Relaxed surfaces of Ti2WPd (P4/mmm)

Miller indices refer to the conventional cell with roughly a = 3.2 Å, c = 6.3 Å. A slab's termination, or an adsorbate's site, needn't be the most stable one. Unless it was free, the lattice is the bulk crystal's, which may come from another functional.

A (001) slab (2 Pd, 4 Ti and 2 W atoms), relaxed in r2SCAN with the first 4 atoms held:
8
Lattice="3.1644 0 0 0 3.1644 0 0 0 25.6606" pbc="T T F"
Ti 0 0 10.386
Pd 1.582 1.582 12.015
Ti 0 0 13.645
W 1.582 1.582 15.153
Ti 0 0 7.416
W 1.582 1.582 8.848
Ti 0 0 16.709
Pd 1.582 1.582 18.143
